CsSrAs (P4/nmm)

This crystal was built from CsMgAs (P4/nmm; itself a constructed crystal) by replacing Mg by Sr.

How was it computed?
VASP relaxed the cell in r2SCAN, with PBE PAW potentials (As, Sr_sv, Cs_sv), a 450 eV cutoff, Gaussian smearing of 0.02 eV. That geometry also served for the hybrid HSE06 (VASP).

Computing times, on virtual CPUs of a shared Intel Xeon server
Method | k-points | One run
r2SCAN (VASP) | 5×5×3 | not given
rSCAN (GPAW) | 5×5×3 | 2 min on 2 CPUs
HSE06 (VASP) | 3×3×2 | not given
N12-SX (VASP) | 3×3×2 | not given
One run is the wall time to compute the 6-atom cell from scratch, at fixed geometry with those k-points, plus any analysis of its bands, orbitals and charges, which differs between methods.

A mobility here is the drift mobility that phonons alone allow, with no impurities, defects or alloy disorder; a Hall mobility can be 0.6 to 2 times that. It is from the Boltzmann equation at the r2SCAN geometry, with bands fitted to a separate HSE06 run and spin–orbit coupling added. The phonons and couplings are PBEsol's, as the program for them takes no meta-GGA. The phonons are adjusted to match the speeds of sound and zone-centre vibrations of r2SCAN (VASP), and PBEsol's permittivity is lowered by a rule tuned to measured ones. In tests with r2SCAN the mobility was 0.7 to 1.2 times the highest measured one for the purest crystals (Si, Ge, GaAs and InP). Across 33 crystals this ratio was typically 1.3, as it was with PBEsol, and between 0.8 and 5 in four cases out of five. A change of under about 10% can be numerical.

Where are the atoms?
{"space_group": "P4/nmm (No. 129, origin choice 1)", "abc_angstrom": [5.477, 5.477, 8.321], "angles": [90, 90, 90], "sites": [["Sr", "2a", 0, 0, 0], ["As", "2c", 0, 0.5, 0.1836], ["Cs", "2c", 0.5, 0, 0.3794]]}

What does the calculation predict?
Property | r2SCAN | HSE06
Band gap (eV) | 1.46 | 1.64
Formation energy (eV/atom) | −1.012 | n/a
Volume per atom (Å³) | 41.60 | n/a
Electron mobility at 300 K (mean over directions), in cm²/(V s) | 121 | n/a

In r2SCAN the gap is indirect; the valence edge is mainly As p; the conduction edge is mainly As s and Cs s. All-electron PBEsol in the program Elk disagrees on the band gap, giving 0.90 eV. BEEF-vdW typically makes a semiconductor's gap 0.9 eV too narrow. BEEF-vdW in the program VASP disagrees on the band gap, giving 0.99 eV.

What is known of its stability?
At 0 K, r2SCAN finds no imaginary vibration at the zone centre.